Relaxed structures from a DFT study of Al(N(CH3)2)2(CH3) adsorbed on Al-terminated Al3Ti(110)

They can include metastable forms and reference structures, such as a clean host or a free molecule. Learned potentials proposed many of the starting structures, and made any amorphous part.

A slab (Al67C5H15N2Ti18), relaxed in rev-vdW-DF2 with the first 48 atoms held:
107
Lattice="10.842 0 0 -2.7105 12.9145 0 0 0 25" pbc="T T F"
Al 1.355 2.152 6
Al 4.066 2.152 6
Al 6.776 2.152 6
Al 9.487 2.152 6
Al -1.355 6.457 6
Al 1.355 6.457 6
Al 4.066 6.457 6
Al 6.776 6.457 6
Al -1.355 10.762 6
Al 1.355 10.762 6
Al 4.066 10.762 6
Al 6.776 10.762 6
Al 0 0 7.355
Ti 2.711 0 7.355
Al 5.421 0 7.355
Ti 8.132 0 7.355
Ti 0 4.305 7.355
Al 2.71 4.305 7.355
Ti 5.421 4.305 7.355
Al 8.132 4.305 7.355
Al 0 8.61 7.355
Ti 2.711 8.61 7.355
Al 5.421 8.61 7.355
Ti 8.131 8.61 7.355
Al 1.355 2.152 8.71
Al 4.066 2.152 8.71
Al 6.776 2.152 8.71
Al 9.487 2.152 8.71
Al -1.355 6.457 8.71
Al 1.355 6.457 8.71
Al 4.066 6.457 8.71
Al 6.776 6.457 8.71
Al -1.355 10.762 8.71
Al 1.355 10.762 8.71
Al 4.066 10.762 8.71
Al 6.776 10.762 8.71
Ti 0 0 10.066
Al 2.711 0 10.066
Ti 5.421 0 10.066
Al 8.132 0 10.066
Al 0 4.305 10.066
Ti 2.71 4.305 10.066
Al 5.421 4.305 10.066
Ti 8.132 4.305 10.066
Ti 0 8.61 10.066
Al 2.711 8.61 10.066
Ti 5.421 8.61 10.066
Al 8.131 8.61 10.066
Al 1.359 2.147 11.414
Al 4.071 2.15 11.411
Al 6.784 2.159 11.409
Al 9.492 2.153 11.413
Al 1.352 6.456 11.369
Al 4.063 6.452 11.408
Al 6.774 6.459 11.368
Al 9.481 6.465 11.449
Al 1.352 10.763 11.371
Al 4.063 10.767 11.406
Al 6.774 10.762 11.365
Al -1.361 10.755 11.451
Ti 8.135 0.004 12.779
Ti 0.011 4.313 12.787
Ti 5.425 4.307 12.779
Ti 2.701 8.61 12.765
Ti 8.103 8.61 12.802
Ti 0.012 12.901 12.787
Al 5.383 8.608 12.908
Al 5.433 0.023 12.951
Al 2.722 4.279 12.954
Al 8.142 4.35 12.996
Al -0.013 8.611 12.969
Al -2.7 12.873 13.001
Al 1.389 6.432 13.982
Al 6.733 6.494 13.969
Al 6.734 10.726 13.964
Al 1.388 10.784 13.985
Al 1.359 2.143 14.068
Al 4.069 2.147 14.069
Al 6.786 2.158 14.062
Al 9.498 2.164 14.064
Al 4.061 6.458 14.059
Al 4.062 10.761 14.056
Al -1.333 6.485 14.233
Al -1.334 10.739 14.237
Al 8.284 8.612 15.748
N 9.347 6.926 16.185
N -1.507 10.306 16.189
H 7.518 5.834 16.405
H 0.504 7.633 16.38
H 0.5 9.622 16.405
H 7.492 11.378 16.397
H 8.983 4.945 16.887
C 8.5 5.939 16.894
C -0.213 6.992 16.911
H 6.123 7.72 16.925
H 6.111 9.481 16.924
C -0.23 10.254 16.928
C -2.368 11.287 16.89
H -1.897 12.287 16.877
H 0.235 5.985 16.994
C 6.769 8.605 17.044
H 0.204 11.268 17.013
H 8.328 6.246 17.94
H -0.353 7.39 17.932
H -0.375 9.857 17.949
H 8.301 10.986 17.936
H 7.122 8.608 18.092

A slab (Al67C5H15N2Ti18), relaxed in rev-vdW-DF2 with the first 48 atoms held:
107
Lattice="10.842 0 0 -2.7105 12.9145 0 0 0 25" pbc="T T F"
Al 1.355 2.152 6
Al 4.066 2.152 6
Al 6.776 2.152 6
Al 9.487 2.152 6
Al -1.355 6.457 6
Al 1.355 6.457 6
Al 4.066 6.457 6
Al 6.776 6.457 6
Al -1.355 10.762 6
Al 1.355 10.762 6
Al 4.066 10.762 6
Al 6.776 10.762 6
Al 0 0 7.355
Ti 2.711 0 7.355
Al 5.421 0 7.355
Ti 8.132 0 7.355
Ti 0 4.305 7.355
Al 2.71 4.305 7.355
Ti 5.421 4.305 7.355
Al 8.132 4.305 7.355
Al 0 8.61 7.355
Ti 2.711 8.61 7.355
Al 5.421 8.61 7.355
Ti 8.131 8.61 7.355
Al 1.355 2.152 8.71
Al 4.066 2.152 8.71
Al 6.776 2.152 8.71
Al 9.487 2.152 8.71
Al -1.355 6.457 8.71
Al 1.355 6.457 8.71
Al 4.066 6.457 8.71
Al 6.776 6.457 8.71
Al -1.355 10.762 8.71
Al 1.355 10.762 8.71
Al 4.066 10.762 8.71
Al 6.776 10.762 8.71
Ti 0 0 10.066
Al 2.711 0 10.066
Ti 5.421 0 10.066
Al 8.132 0 10.066
Al 0 4.305 10.066
Ti 2.71 4.305 10.066
Al 5.421 4.305 10.066
Ti 8.132 4.305 10.066
Ti 0 8.61 10.066
Al 2.711 8.61 10.066
Ti 5.421 8.61 10.066
Al 8.131 8.61 10.066
Al 1.356 2.151 11.353
Al 4.065 2.164 11.432
Al 6.777 2.164 11.432
Al 9.486 2.151 11.352
Al -1.356 6.461 11.406
Al 1.357 6.461 11.404
Al 4.067 6.454 11.403
Al 6.775 6.453 11.407
Al -1.351 10.756 11.409
Al 1.356 10.768 11.409
Al 4.065 10.765 11.41
Al 6.772 10.753 11.409
Ti 2.701 0.006 12.77
Ti 8.141 0.005 12.769
Ti 0 4.306 12.754
Ti 2.71 8.614 12.787
Ti 8.132 8.604 12.789
Al 2.698 4.287 12.924
Ti 5.421 4.285 12.851
Al 8.144 4.29 12.924
Al 8.131 12.855 12.928
Al 0.001 8.617 12.964
Al 5.421 8.602 12.976
Al 5.421 0.101 13.052
Al 1.304 2.119 13.949
Al 9.538 2.12 13.947
Al 4.059 6.437 14.042
Al 6.784 6.435 14.045
Al -1.351 6.458 14.055
Al 1.353 6.461 14.053
Al -1.35 10.764 14.069
Al 1.357 10.782 14.055
Al 4.066 10.781 14.057
Al 6.769 10.762 14.068
Al 3.958 2.182 14.195
Al 6.884 2.184 14.193
Al 5.422 3.758 15.923
H 2.705 4.378 16.039
H 8.14 4.377 16.037
N 3.85 2.579 16.173
N 6.994 2.578 16.172
H 1.765 2.934 16.495
H 9.08 2.932 16.493
H 4.459 0.573 16.565
H 6.384 0.573 16.564
C 2.74 3.445 16.622
C 8.104 3.444 16.62
H 2.781 0.938 16.979
H 8.063 0.936 16.975
C 3.807 1.348 16.986
C 7.037 1.346 16.984
H 4.539 5.819 17.243
H 6.307 5.816 17.246
C 5.422 5.163 17.32
H 2.856 3.699 17.69
H 7.989 3.699 17.688
H 4.099 1.54 18.034
H 6.748 1.539 18.033
H 5.42 4.727 18.336

A slab (Al67C5H15N2Ti18), relaxed in rev-vdW-DF2 with the first 48 atoms held:
107
Lattice="10.842 0 0 -2.7105 12.9145 0 0 0 25" pbc="T T F"
Al 1.355 2.152 6
Al 4.066 2.152 6
Al 6.776 2.152 6
Al 9.487 2.152 6
Al -1.355 6.457 6
Al 1.355 6.457 6
Al 4.066 6.457 6
Al 6.776 6.457 6
Al -1.355 10.762 6
Al 1.355 10.762 6
Al 4.066 10.762 6
Al 6.776 10.762 6
Al 0 0 7.355
Ti 2.711 0 7.355
Al 5.421 0 7.355
Ti 8.132 0 7.355
Ti 0 4.305 7.355
Al 2.71 4.305 7.355
Ti 5.421 4.305 7.355
Al 8.132 4.305 7.355
Al 0 8.61 7.355
Ti 2.711 8.61 7.355
Al 5.421 8.61 7.355
Ti 8.131 8.61 7.355
Al 1.355 2.152 8.71
Al 4.066 2.152 8.71
Al 6.776 2.152 8.71
Al 9.487 2.152 8.71
Al -1.355 6.457 8.71
Al 1.355 6.457 8.71
Al 4.066 6.457 8.71
Al 6.776 6.457 8.71
Al -1.355 10.762 8.71
Al 1.355 10.762 8.71
Al 4.066 10.762 8.71
Al 6.776 10.762 8.71
Ti 0 0 10.066
Al 2.711 0 10.066
Ti 5.421 0 10.066
Al 8.132 0 10.066
Al 0 4.305 10.066
Ti 2.71 4.305 10.066
Al 5.421 4.305 10.066
Ti 8.132 4.305 10.066
Ti 0 8.61 10.066
Al 2.711 8.61 10.066
Ti 5.421 8.61 10.066
Al 8.131 8.61 10.066
Al 1.35 2.144 11.349
Al 1.355 10.764 11.348
Al 6.775 2.163 11.392
Al 9.483 2.154 11.382
Al -1.355 6.467 11.413
Al 1.357 6.457 11.411
Al 4.068 6.451 11.414
Al 6.776 6.457 11.415
Al 4.065 10.76 11.4
Al 6.773 10.752 11.39
Al 4.057 2.152 11.462
Al -1.353 10.762 11.458
Ti 2.687 0.004 12.775
Ti 8.132 -0.001 12.767
Ti -0.005 4.306 12.771
Ti 5.425 4.292 12.807
Ti 2.712 8.612 12.776
Ti 8.128 8.621 12.799
Al 5.429 0.046 12.897
Al 2.731 4.268 13.033
Al 8.129 4.33 12.952
Al 5.417 8.591 12.952
Al -0.007 8.653 13.012
Al 8.115 12.864 12.953
Al 1.294 2.184 13.934
Al 1.393 10.815 13.929
Al 6.786 2.17 14.029
Al 9.456 2.159 14.008
Al 6.767 10.737 14.025
Al 4.076 10.761 14.04
Al -1.354 6.466 14.068
Al 1.352 6.462 14.059
Al 4.062 6.453 14.071
Al 6.775 6.459 14.072
Al 4.078 1.995 14.282
Al -1.332 10.796 14.272
Al 2.176 0.293 15.664
H 2.474 12.557 16.004
N 3.856 1.292 16.192
N -1.022 11.324 16.23
H 1.008 10.653 16.36
H 10.614 0.988 16.545
H 7.755 11.71 16.598
C 4.985 0.483 16.686
C 0.801 1.331 16.737
H 0.787 2.428 16.654
H 5.91 1.088 16.75
H 2.893 3.113 16.752
C 0.05 10.561 16.902
H -0.198 9.485 16.953
C 3.672 2.433 17.121
C -2.24 11.185 17.061
H 4.614 3.006 17.198
H 8.332 10.118 17.159
H 4.771 0.084 17.695
H 1.026 1.109 17.8
H 0.211 10.932 17.93
H 3.39 2.088 18.132
H -2.084 11.6 18.072
